Relaxed structures from a DFT study of CO adsorbed on Al/Sc-terminated Al3Sc(111)

They can include metastable forms and reference structures, such as a clean host or a free molecule. Learned potentials proposed many of the starting structures, and made any amorphous part.

A slab (Al48COSc16), relaxed in rev-vdW-DF2 with the first 32 atoms held:
66
Lattice="11.5808 0 0 -5.7904 10.0292 0 0 0 22.5" pbc="T T F"
Sc 0 0 6
Al 2.895 0 6
Sc 5.79 0 6
Al 8.686 0 6
Al -1.448 2.507 6
Al 1.448 2.507 6
Al 4.343 2.507 6
Al 7.238 2.507 6
Sc -2.895 5.015 6
Al 0 5.015 6
Sc 2.895 5.015 6
Al 5.79 5.015 6
Al -4.343 7.522 6
Al -1.448 7.522 6
Al 1.448 7.522 6
Al 4.343 7.522 6
Al 1.448 0.836 8.364
Al 4.343 0.836 8.364
Al 7.238 0.836 8.364
Al 10.133 0.836 8.364
Sc 0 3.343 8.364
Al 2.895 3.343 8.364
Sc 5.79 3.343 8.364
Al 8.686 3.343 8.364
Al -1.448 5.85 8.364
Al 1.448 5.85 8.364
Al 4.343 5.85 8.364
Al 7.238 5.85 8.364
Sc -2.895 8.358 8.364
Al 0 8.358 8.364
Sc 2.895 8.358 8.364
Al 5.79 8.358 8.364
Sc 2.89 1.675 10.728
Sc 8.681 1.676 10.724
Sc -0.006 6.687 10.724
Sc 5.787 6.688 10.724
Al -0.004 1.704 10.769
Al 5.785 1.703 10.771
Al -1.424 4.165 10.757
Al 1.417 4.165 10.77
Al 4.359 4.169 10.764
Al 7.2 4.162 10.762
Al -2.9 6.728 10.762
Al 2.892 6.722 10.773
Al -4.326 9.184 10.764
Al -1.478 9.182 10.771
Al 1.468 9.182 10.77
Al 4.31 9.178 10.773
Sc 8.681 5.016 13.044
Sc 5.785 0.003 13.063
Sc 11.577 0.003 13.06
Sc 2.89 5.016 13.06
Al -1.427 2.528 13.235
Al 4.363 2.531 13.245
Al -0.008 4.986 13.235
Al 5.782 4.987 13.234
Al -4.323 7.543 13.234
Al 1.463 7.54 13.246
Al -2.905 9.999 13.245
Al 2.887 10.007 13.246
Al 1.427 2.519 13.26
Al 7.217 2.519 13.251
Al -1.469 7.533 13.253
Al 4.324 7.533 13.257
C 8.682 4.993 15.277
O 8.682 4.98 16.429

A slab (Al48COSc16), relaxed in rev-vdW-DF2 with the first 32 atoms held:
66
Lattice="11.5808 0 0 -5.7904 10.0292 0 0 0 22.5" pbc="T T F"
Sc 0 0 6
Al 2.895 0 6
Sc 5.79 0 6
Al 8.686 0 6
Al -1.448 2.507 6
Al 1.448 2.507 6
Al 4.343 2.507 6
Al 7.238 2.507 6
Sc -2.895 5.015 6
Al 0 5.015 6
Sc 2.895 5.015 6
Al 5.79 5.015 6
Al -4.343 7.522 6
Al -1.448 7.522 6
Al 1.448 7.522 6
Al 4.343 7.522 6
Al 1.448 0.836 8.364
Al 4.343 0.836 8.364
Al 7.238 0.836 8.364
Al 10.133 0.836 8.364
Sc 0 3.343 8.364
Al 2.895 3.343 8.364
Sc 5.79 3.343 8.364
Al 8.686 3.343 8.364
Al -1.448 5.85 8.364
Al 1.448 5.85 8.364
Al 4.343 5.85 8.364
Al 7.238 5.85 8.364
Sc -2.895 8.358 8.364
Al 0 8.358 8.364
Sc 2.895 8.358 8.364
Al 5.79 8.358 8.364
Sc 8.706 1.679 10.703
Al 4.342 4.115 10.698
Sc -0.025 6.689 10.678
Al 2.817 6.731 10.683
Sc 2.889 1.627 10.757
Al 0.011 1.732 10.762
Al 5.795 1.701 10.771
Al -1.407 4.171 10.757
Al 1.455 4.175 10.788
Al 7.244 4.173 10.816
Al -2.939 6.7 10.815
Al -4.363 9.148 10.773
Al -1.478 9.168 10.758
Al 1.471 9.192 10.762
Al 4.316 9.213 10.76
Sc 5.688 6.646 10.883
Sc 5.777 0.01 13.045
Sc 3.158 5.175 13.043
Sc 0.009 0.079 13.054
C 5.065 6.315 13.066
Al 7.28 2.465 13.177
Al -1.326 2.563 13.241
Sc -2.778 5.033 13.181
Al 0.13 5.025 13.225
Al -1.319 7.551 13.187
Al 1.408 7.552 13.197
Al 8.667 0.166 13.286
Al 4.385 2.509 13.254
Al 1.502 2.562 13.269
Al 4.02 7.899 13.269
Al -2.932 9.873 13.286
Al 6.046 4.753 13.605
Al 6.798 7.405 13.596
O 7.399 5.838 14.347

A slab (Al48COSc16), relaxed in rev-vdW-DF2 with the first 32 atoms held:
66
Lattice="11.5808 0 0 -5.7904 10.0292 0 0 0 22.5" pbc="T T F"
Sc 0 0 6
Al 2.895 0 6
Sc 5.79 0 6
Al 8.686 0 6
Al -1.448 2.507 6
Al 1.448 2.507 6
Al 4.343 2.507 6
Al 7.238 2.507 6
Sc -2.895 5.015 6
Al 0 5.015 6
Sc 2.895 5.015 6
Al 5.79 5.015 6
Al -4.343 7.522 6
Al -1.448 7.522 6
Al 1.448 7.522 6
Al 4.343 7.522 6
Al 1.448 0.836 8.364
Al 4.343 0.836 8.364
Al 7.238 0.836 8.364
Al 10.133 0.836 8.364
Sc 0 3.343 8.364
Al 2.895 3.343 8.364
Sc 5.79 3.343 8.364
Al 8.686 3.343 8.364
Al -1.448 5.85 8.364
Al 1.448 5.85 8.364
Al 4.343 5.85 8.364
Al 7.238 5.85 8.364
Sc -2.895 8.358 8.364
Al 0 8.358 8.364
Sc 2.895 8.358 8.364
Al 5.79 8.358 8.364
Sc 2.855 1.64 10.733
Sc 8.709 1.655 10.708
Al -0.013 1.77 10.749
Al 4.254 4.158 10.659
Al 7.312 4.162 10.699
Sc 0.012 6.713 10.684
Al -4.367 9.198 10.733
Al 5.785 1.734 10.823
Al -1.445 4.208 10.814
Al 1.428 4.196 10.806
Al -2.897 6.731 10.817
Al 2.892 6.745 10.793
Al -1.479 9.178 10.776
Al 1.483 9.186 10.768
Al 4.332 9.188 10.767
Sc 5.781 6.628 10.885
Al 5.727 4.36 12.847
Sc -0.004 0.168 13.02
Sc 3.061 5.09 13.115
Sc 0.006 10.02 13.063
Sc 8.494 5.125 13.207
Al -1.405 7.538 13.198
Al 1.47 7.546 13.23
Al 2.891 0.002 13.286
Al 8.686 0.025 13.264
Al 7.363 2.398 13.329
Al -1.433 2.634 13.257
Al 1.412 2.643 13.256
Al -0.009 5.063 13.261
C 5.59 6.25 13.325
Al 4.279 7.747 13.285
Al -4.336 7.773 13.25
Al 4.187 2.369 13.398
O 6.883 6.247 14.188

A slab (Al48COSc16), relaxed in rev-vdW-DF2 with the first 32 atoms held:
66
Lattice="11.5808 0 0 -5.7904 10.0292 0 0 0 22.5" pbc="T T F"
Sc 0 0 6
Al 2.895 0 6
Sc 5.79 0 6
Al 8.686 0 6
Al -1.448 2.507 6
Al 1.448 2.507 6
Al 4.343 2.507 6
Al 7.238 2.507 6
Sc -2.895 5.015 6
Al 0 5.015 6
Sc 2.895 5.015 6
Al 5.79 5.015 6
Al -4.343 7.522 6
Al -1.448 7.522 6
Al 1.448 7.522 6
Al 4.343 7.522 6
Al 1.448 0.836 8.364
Al 4.343 0.836 8.364
Al 7.238 0.836 8.364
Al 10.133 0.836 8.364
Sc 0 3.343 8.364
Al 2.895 3.343 8.364
Sc 5.79 3.343 8.364
Al 8.686 3.343 8.364
Al -1.448 5.85 8.364
Al 1.448 5.85 8.364
Al 4.343 5.85 8.364
Al 7.238 5.85 8.364
Sc -2.895 8.358 8.364
Al 0 8.358 8.364
Sc 2.895 8.358 8.364
Al 5.79 8.358 8.364
Sc 8.669 1.647 10.683
Sc 2.901 1.722 10.733
Al 1.355 4.142 10.748
Al 4.326 4.197 10.733
Al -2.843 6.633 10.7
Sc 0.026 6.675 10.707
Al -4.369 9.28 10.661
Al -0.025 1.681 10.805
Al 5.788 1.706 10.776
Al -1.472 4.163 10.813
Al 7.199 4.157 10.816
Al 2.896 6.698 10.767
Al -1.504 9.167 10.822
Al 1.472 9.167 10.769
Al 4.291 9.166 10.794
Sc 5.837 6.72 10.886
Al -3.811 7.908 12.85
Sc 2.747 4.935 13.019
Sc 5.805 9.859 13.114
Sc 0.009 10.028 13.063
Al 7.245 2.461 13.196
Al 5.576 4.875 13.25
Sc 8.49 5.127 13.207
Al 2.885 9.998 13.231
Al 1.311 2.474 13.255
Al 4.336 2.508 13.285
Al 10.085 2.494 13.26
Al -0.103 4.941 13.257
C 6.073 7.062 13.326
Al -1.293 7.468 13.324
Al 1.427 7.51 13.265
Al 4.121 7.467 13.284
Al 2.934 0.207 13.399
O 6.711 5.948 14.197

A slab (Al48COSc16), relaxed in rev-vdW-DF2 with the first 32 atoms held:
66
Lattice="11.5808 0 0 -5.7904 10.0292 0 0 0 22.5" pbc="T T F"
Sc 0 0 6
Al 2.895 0 6
Sc 5.79 0 6
Al 8.686 0 6
Al -1.448 2.507 6
Al 1.448 2.507 6
Al 4.343 2.507 6
Al 7.238 2.507 6
Sc -2.895 5.015 6
Al 0 5.015 6
Sc 2.895 5.015 6
Al 5.79 5.015 6
Al -4.343 7.522 6
Al -1.448 7.522 6
Al 1.448 7.522 6
Al 4.343 7.522 6
Al 1.448 0.836 8.364
Al 4.343 0.836 8.364
Al 7.238 0.836 8.364
Al 10.133 0.836 8.364
Sc 0 3.343 8.364
Al 2.895 3.343 8.364
Sc 5.79 3.343 8.364
Al 8.686 3.343 8.364
Al -1.448 5.85 8.364
Al 1.448 5.85 8.364
Al 4.343 5.85 8.364
Al 7.238 5.85 8.364
Sc -2.895 8.358 8.364
Al 0 8.358 8.364
Sc 2.895 8.358 8.364
Al 5.79 8.358 8.364
Sc 2.892 1.683 10.702
Sc 8.684 1.682 10.705
Sc 5.786 6.691 10.725
Al -0.003 1.717 10.769
Al 5.787 1.693 10.787
Al -1.431 4.169 10.755
Al 1.423 4.166 10.756
Al 4.368 4.165 10.76
Al 7.2 4.163 10.767
Al -2.907 6.718 10.762
Sc -0.002 6.685 10.757
Al 2.9 6.71 10.756
Al -4.32 9.182 10.762
Al -1.46 9.185 10.803
Al 1.447 9.189 10.799
Al 4.306 9.18 10.772
Sc 5.786 10.026 13.049
Sc 2.898 4.999 13.062
Sc 8.674 4.998 13.054
Al 4.359 2.534 13.218
Al 7.225 2.526 13.238
Al -0.01 4.96 13.19
Al -4.322 7.526 13.236
Al 4.327 7.522 13.24
Al -2.956 10.028 13.163
Sc -0.005 10.001 13.229
Al 2.935 10.025 13.169
Al -1.43 2.524 13.259
Al 1.424 2.51 13.255
Al 5.783 4.983 13.258
Al -1.511 7.447 13.271
Al 1.506 7.457 13.261
C 0.01 8.112 14.559
O 0 9.16 15.247
